Relaxed structures from a DFT study of F on O's site in a stack of monoclinic HfO2(010) between Pt(111) electrodes

They can include metastable forms and reference structures, such as a clean host or a free molecule. Learned potentials proposed many of the starting structures, and made any amorphous part.

A periodic cell (FHf56O111Pt80), relaxed in r2SCAN:
248
Lattice="10.9768 0 0 3.1423 9.7328 0 -0.1696 0.1661 30.4492" pbc="T T T"
Pt 11.876 4.742 0.009
Pt 6.677 9.637 0.008
Pt 9.36 9.601 0.033
Pt 7.577 2.171 0.066
Pt 10.315 2.299 0.063
Pt 9.079 4.782 0.068
Pt 5.176 7.131 0.105
Pt 10.59 7.225 0.06
Pt 12.02 9.554 0.06
Pt 3.822 9.651 0.123
Pt 2.375 7.167 0.196
Pt 2.196 3.897 2.238
Pt 4.942 3.852 2.236
Pt 0.743 1.5 2.327
Pt 3.485 1.453 2.25
Pt 7.703 3.853 2.329
Pt 3.717 6.284 2.315
Pt 6.463 6.289 2.276
Pt 5.168 8.788 2.317
Pt 6.186 1.429 2.373
Pt 8.963 1.44 2.445
Pt 10.44 3.898 2.355
Pt 9.187 6.312 2.372
Pt 11.925 6.337 2.413
Pt 7.919 8.735 2.364
Pt 13.396 8.762 2.446
Pt 10.646 8.77 2.464
Pt 3.569 3.01 4.503
Pt 5.062 5.44 4.538
Pt 2.103 0.588 4.611
Pt 4.839 0.574 4.642
Pt 6.325 2.995 4.583
Pt 11.811 3.024 4.621
Pt 2.332 5.451 4.601
Pt 7.81 5.464 4.589
Pt 6.519 7.884 4.574
Pt 10.344 0.593 4.717
Pt 9.075 3.035 4.686
Pt 10.555 5.463 4.692
Pt 3.789 7.885 4.657
Pt 9.292 7.9 4.67
Pt 12.047 7.897 4.733
Pt 7.608 0.599 4.763
Pt 4.931 2.143 6.837
Pt 3.685 4.611 6.788
Pt 6.48 4.615 6.777
Pt 5.177 7.046 6.841
Pt 2.203 2.142 6.878
Pt 11.911 4.613 6.913
Pt 7.962 7.021 6.878
Pt 6.609 9.405 6.909
Pt 7.747 2.208 6.993
Pt 10.442 2.165 7
Pt 9.192 4.604 6.978
Pt 2.45 7.041 7.021
Pt 10.663 7.058 6.992
Pt 3.865 9.449 6.96
Pt 9.355 9.469 7.005
Pt 12.115 9.469 7.082
Pt 5.115 3.824 8.966
Pt 3.537 1.223 9.133
Pt 6.35 1.414 9.145
Pt 2.374 3.809 9.063
Pt 6.535 6.199 9.088
Pt 0.72 1.217 9.197
Pt 3.81 6.268 9.242
Pt 7.899 3.912 9.347
Pt 12.052 6.223 9.308
Pt 7.923 8.479 9.271
Pt 10.712 8.652 9.325
Pt 10.589 3.804 9.404
Pt 5.184 8.584 9.4
Pt 9.376 6.205 9.521
Pt 13.448 8.609 9.527
Pt 9.034 1.354 9.581
O 6.329 1.803 11.114
O 2.434 3.686 11.088
O 3.573 0.943 11.161
O 0.872 1.252 11.235
O 4.372 5.988 11.218
O 7.534 4.373 11.417
O 7.761 7.995 11.432
O 10.288 8.859 11.407
Hf 11.536 3.121 11.722
Hf 6.352 6.149 11.792
Hf 12.339 8.838 11.923
Hf 5.322 0.281 11.977
Hf 7.93 2.529 12.182
Hf 9.573 6.993 12.196
Hf 5.239 9.679 12.219
Hf 3.498 4.649 12.471
O 11.668 7.157 12.735
O 9.964 2.487 12.859
O 5.487 4.795 13.076
O 3.036 9.016 13.197
O 8.533 0.473 13.341
O 5.441 7.762 13.281
O 3.778 0.127 13.392
O 1.465 4.102 13.375
O 7.774 6.45 13.388
O 6.189 1.597 13.477
O 10.072 5.42 13.463
O 3.841 3.003 13.622
O 9.249 8.577 13.644
O 1.425 1.308 13.663
O 2.995 6.097 13.75
O 7.755 3.496 13.94
Hf 10.394 1.066 14.329
Hf 11.953 5.865 14.368
Hf 5.702 3.387 14.533
Hf 7.282 8.24 14.487
Hf 3.854 7.601 14.789
Hf 7.001 0.287 14.923
Hf 2.304 2.686 14.922
Hf 8.562 5.083 14.875
O 11.199 2.548 15.528
O 12.766 7.468 15.45
O 6.526 4.965 15.619
O 8.181 9.739 15.697
O 8.89 0.82 15.895
O 5.753 8.107 15.913
O 3.418 9.358 15.933
O 1.841 4.485 15.99
O 10.484 5.683 15.959
O 8.128 6.878 16.005
O 6.544 2.015 16.09
O 4.214 3.237 16.067
O 4.157 6.227 16.346
O 2.624 1.288 16.377
O 8.896 3.782 16.444
O 10.463 8.584 16.38
Hf 10.926 3.862 17.04
Hf 6.191 6.326 17.045
Hf 12.489 8.756 16.99
Hf 4.642 1.418 17.089
Hf 9.692 6.995 17.388
Hf 8.094 2.241 17.505
Hf 3.373 4.671 17.466
Hf 4.931 9.505 17.46
O 10.121 2.336 18.146
O 11.668 7.232 18.142
O 5.386 4.839 18.189
O 6.973 9.627 18.198
O 1.475 4.072 18.513
O 7.799 6.612 18.534
O 3.035 8.948 18.481
O 8.511 0.429 18.607
O 6.167 1.643 18.597
O 3.824 2.873 18.632
O 10.098 5.285 18.607
O 5.372 7.728 18.609
O 1.489 1.125 18.964
O 7.739 3.587 18.988
O 3.031 6.018 18.97
F 9.395 8.477 18.967
Hf 10.445 0.994 19.632
Hf 5.706 3.473 19.649
Hf 11.996 5.873 19.632
Hf 7.221 8.302 19.702
Hf 7.039 0.37 20.145
Hf 2.294 2.663 20.073
Hf 8.56 5.122 20.097
Hf 3.824 7.54 20.072
O 11.249 2.521 20.742
O 12.784 7.426 20.736
O 8.146 9.825 20.738
O 6.537 4.998 20.756
O 8.895 0.852 21.114
O 4.198 3.256 21.127
O 10.459 5.722 21.109
O 5.745 8.124 21.113
O 1.826 4.468 21.171
O 8.114 6.933 21.203
O 3.407 9.346 21.182
O 6.54 2.055 21.268
O 2.652 1.295 21.549
O 8.9 3.741 21.53
O 4.175 6.191 21.544
O 10.441 8.654 21.551
Hf 10.894 3.898 22.212
Hf 12.477 8.787 22.239
Hf 4.644 1.462 22.271
Hf 6.183 6.338 22.262
Hf 3.344 4.653 22.648
Hf 8.083 2.24 22.739
Hf 9.656 7.145 22.69
Hf 4.941 9.531 22.682
O 11.673 7.263 23.35
O 10.097 2.385 23.353
O 5.341 4.834 23.36
O 7.01 9.649 23.365
O 3.8 2.869 23.726
O 1.439 4.082 23.703
O 10.072 5.32 23.705
O 7.746 6.609 23.73
O 5.372 7.729 23.728
O 3.033 8.932 23.681
O 8.502 0.435 23.774
O 6.175 1.637 23.847
O 7.678 3.693 24.021
O 1.508 1.14 24.146
O 2.988 6.022 24.105
O 9.418 8.41 24.32
Hf 10.435 0.993 24.816
Hf 5.682 3.462 24.823
Hf 11.963 5.862 24.796
Hf 7.354 8.37 24.889
Hf 8.518 5.182 25.186
Hf 3.878 7.487 25.214
Hf 2.307 2.7 25.295
Hf 7.049 0.233 25.468
O 6.552 4.991 25.864
O 11.287 2.438 25.972
O 12.856 7.213 26.126
O 8.179 9.836 26.054
O 8.929 0.726 26.221
O 4.2 3.146 26.218
O 10.356 5.701 26.181
O 5.752 8.133 26.189
O 8.917 3.56 26.322
O 3.418 9.234 26.252
O 1.748 4.44 26.365
O 8.082 6.911 26.585
O 6.555 2.041 26.705
O 4.243 6.046 26.653
O 2.611 1.346 26.771
O 10.585 8.542 27.079
Hf 10.697 3.813 27.339
Hf 6.202 6.318 27.44
Hf 4.564 1.538 27.475
Hf 12.661 8.981 27.515
Hf 2.619 5.637 27.83
Hf 4.994 9.446 27.756
Hf 9.786 6.841 27.946
Hf 7.773 3.174 28.003
O 6.323 4.569 28.393
O 8.948 4.963 28.37
O 11.494 5.461 28.377
O 6.908 9.626 28.439
O 9.709 2.491 28.494
O 0.087 0.156 28.579
O 2.229 7.399 28.617
O 5.037 7.551 28.552
Pt 4.714 2.387 30.106
Pt 3.408 4.782 30.196
Pt 1.976 2.466 30.295
Pt 6.086 4.752 30.445
Pt 7.748 7.343 30.353

A periodic cell (FHf56O111Pt80), relaxed in HSE06:
248
Lattice="10.9768 0 0 3.1423 9.7328 0 -0.1696 0.1661 30.4492" pbc="T T T"
Pt 7.577 2.207 0.138
Pt 10.33 2.316 0.069
Pt 9.09 4.81 0.076
Pt 5.178 7.162 0.07
Pt 10.578 7.24 0.107
Pt 9.36 9.631 0.051
Pt 3.827 9.665 0.104
Pt 2.364 7.184 0.219
Pt 12.008 9.579 0.199
Pt 3.45 1.461 2.232
Pt 2.158 3.924 2.215
Pt 4.922 3.862 2.222
Pt 6.434 6.293 2.241
Pt 0.732 1.541 2.317
Pt 7.689 3.872 2.35
Pt 3.698 6.291 2.312
Pt 5.137 8.812 2.297
Pt 6.146 1.434 2.383
Pt 10.418 3.934 2.376
Pt 9.147 6.328 2.383
Pt 7.88 8.738 2.363
Pt 8.953 1.468 2.496
Pt 11.909 6.356 2.463
Pt 10.616 8.775 2.507
Pt 13.393 8.775 2.494
Pt 3.562 2.999 4.479
Pt 5.067 5.409 4.512
Pt 6.504 7.854 4.545
Pt 4.823 0.549 4.639
Pt 2.098 0.571 4.602
Pt 6.314 2.966 4.583
Pt 11.812 3.06 4.623
Pt 2.343 5.459 4.632
Pt 7.8 5.457 4.588
Pt 10.36 0.622 4.738
Pt 9.07 3.055 4.707
Pt 10.55 5.5 4.72
Pt 3.778 7.868 4.66
Pt 9.294 7.907 4.68
Pt 7.607 0.61 4.789
Pt 12.05 7.926 4.788
Pt 4.931 2.093 6.818
Pt 3.686 4.591 6.774
Pt 6.498 4.591 6.753
Pt 5.184 7.023 6.804
Pt 2.214 2.12 6.857
Pt 11.922 4.606 6.946
Pt 7.993 7.006 6.859
Pt 6.622 9.366 6.902
Pt 7.762 2.198 7.007
Pt 10.461 2.155 7.007
Pt 9.214 4.596 6.977
Pt 10.693 7.063 7.034
Pt 3.872 9.429 6.964
Pt 9.382 9.454 7.025
Pt 2.465 7.013 7.067
Pt 12.142 9.458 7.11
Pt 5.109 3.781 8.911
Pt 6.534 6.167 9.036
Pt 3.552 1.184 9.126
Pt 2.365 3.776 9.083
Pt 0.729 1.195 9.206
Pt 6.363 1.355 9.155
Pt 3.806 6.241 9.247
Pt 7.898 3.884 9.337
Pt 7.933 8.437 9.28
Pt 10.591 3.768 9.396
Pt 12.061 6.177 9.391
Pt 5.2 8.553 9.363
Pt 10.707 8.585 9.357
Pt 9.383 6.159 9.487
Pt 13.458 8.576 9.522
Pt 9.044 1.315 9.551
O 3.58 0.918 11.127
O 6.354 1.786 11.093
O 2.471 3.631 11.081
O 0.87 1.219 11.209
O 4.407 5.949 11.175
O 7.53 4.348 11.362
O 7.795 7.985 11.367
O 10.316 8.848 11.385
Hf 11.566 3.094 11.704
Hf 6.377 6.119 11.749
Hf 5.333 0.276 11.946
Hf 12.361 8.833 11.911
Hf 7.945 2.516 12.165
Hf 9.599 6.994 12.182
Hf 5.249 9.669 12.195
Hf 3.508 4.65 12.449
O 9.979 2.487 12.84
O 11.671 7.176 12.753
O 5.496 4.796 13.055
O 3.047 9.019 13.198
O 8.546 0.481 13.319
O 5.451 7.769 13.268
O 3.791 0.116 13.358
O 1.478 4.108 13.354
O 7.788 6.458 13.352
O 6.202 1.6 13.459
O 10.084 5.437 13.466
O 1.433 1.321 13.631
O 3.852 3.021 13.619
O 9.247 8.585 13.61
O 3.003 6.102 13.726
O 7.759 3.509 13.908
Hf 10.407 1.07 14.316
Hf 11.968 5.864 14.363
Hf 5.715 3.391 14.517
Hf 7.288 8.24 14.469
Hf 3.862 7.598 14.779
Hf 7.002 0.287 14.905
Hf 2.311 2.686 14.909
Hf 8.567 5.084 14.861
O 11.215 2.541 15.522
O 12.788 7.454 15.457
O 6.539 4.962 15.609
O 8.191 9.736 15.682
O 8.893 0.812 15.88
O 5.759 8.101 15.902
O 3.425 9.352 15.926
O 1.848 4.475 15.982
O 10.492 5.677 15.958
O 8.133 6.872 15.989
O 6.549 2.008 16.078
O 4.222 3.232 16.06
O 4.173 6.219 16.334
O 2.637 1.284 16.362
O 8.908 3.775 16.423
O 10.477 8.575 16.355
Hf 10.929 3.859 17.033
Hf 6.193 6.325 17.037
Hf 12.491 8.756 16.98
Hf 4.645 1.418 17.079
Hf 9.701 6.996 17.377
Hf 8.099 2.246 17.498
Hf 3.381 4.672 17.459
Hf 4.937 9.511 17.454
O 10.116 2.344 18.145
O 11.662 7.243 18.143
O 5.385 4.846 18.188
O 6.97 9.635 18.196
O 1.479 4.082 18.509
O 7.805 6.624 18.528
O 3.038 8.958 18.477
O 8.512 0.442 18.603
O 6.171 1.654 18.593
O 3.828 2.883 18.628
O 10.102 5.294 18.602
O 5.376 7.738 18.604
O 1.483 1.135 18.954
O 7.736 3.597 18.978
O 3.026 6.027 18.96
F 9.393 8.491 18.953
Hf 10.446 0.999 19.632
Hf 5.708 3.479 19.648
Hf 11.998 5.878 19.63
Hf 7.221 8.308 19.701
Hf 7.037 0.373 20.146
Hf 2.291 2.667 20.069
Hf 8.558 5.127 20.094
Hf 3.821 7.543 20.067
O 11.253 2.522 20.746
O 12.79 7.423 20.742
O 8.15 9.826 20.743
O 6.542 5 20.757
O 8.89 0.849 21.113
O 4.193 3.255 21.125
O 10.455 5.718 21.111
O 5.743 8.124 21.112
O 1.823 4.466 21.171
O 8.11 6.932 21.205
O 3.403 9.344 21.179
O 6.535 2.052 21.272
O 2.656 1.293 21.544
O 8.898 3.745 21.531
O 4.181 6.192 21.54
O 10.445 8.651 21.549
Hf 10.888 3.904 22.214
Hf 12.47 8.788 22.244
Hf 4.635 1.468 22.277
Hf 6.181 6.344 22.264
Hf 3.342 4.664 22.648
Hf 8.078 2.25 22.744
Hf 9.655 7.151 22.701
Hf 4.938 9.54 22.684
O 10.085 2.399 23.358
O 5.334 4.842 23.36
O 11.663 7.272 23.366
O 6.996 9.661 23.377
O 3.793 2.885 23.726
O 1.433 4.098 23.707
O 10.069 5.332 23.722
O 7.746 6.62 23.741
O 5.369 7.739 23.729
O 3.032 8.945 23.682
O 8.501 0.449 23.772
O 6.17 1.653 23.859
O 7.673 3.694 24.043
O 1.491 1.161 24.138
O 2.977 6.029 24.11
O 9.407 8.425 24.325
Hf 10.432 1.006 24.815
Hf 5.676 3.479 24.829
Hf 11.953 5.858 24.811
Hf 7.35 8.379 24.9
Hf 8.508 5.182 25.21
Hf 3.881 7.485 25.217
Hf 2.297 2.708 25.302
Hf 7.037 0.243 25.481
O 6.535 5.012 25.868
O 11.275 2.449 25.985
O 12.859 7.213 26.143
O 8.179 9.837 26.071
O 8.924 0.715 26.216
O 4.196 3.134 26.216
O 10.348 5.693 26.208
O 5.746 8.132 26.197
O 3.415 9.234 26.248
O 8.89 3.579 26.377
O 1.741 4.45 26.381
O 8.076 6.902 26.611
O 2.61 1.334 26.75
O 4.223 6.055 26.67
O 6.549 2.033 26.751
O 10.588 8.536 27.095
Hf 10.684 3.807 27.379
Hf 4.55 1.541 27.488
Hf 6.179 6.332 27.454
Hf 12.664 8.951 27.479
Hf 4.966 9.473 27.773
Hf 2.594 5.659 27.855
Hf 9.774 6.842 27.978
Hf 7.759 3.175 28.059
O 6.324 4.588 28.412
O 8.951 4.965 28.428
O 11.477 5.459 28.407
O 9.685 2.494 28.539
O 5.002 7.574 28.544
O 6.88 9.647 28.453
O 3.182 9.869 28.591
O 13.138 7.407 28.659
Pt 4.719 2.412 30.144
Pt 1.981 2.479 30.21
Pt 3.412 4.805 30.215
Pt 6.086 4.796 30.433
Pt 11.731 4.916 30.44
Pt 7.745 7.362 30.352
Pt 6.519 9.824 30.44
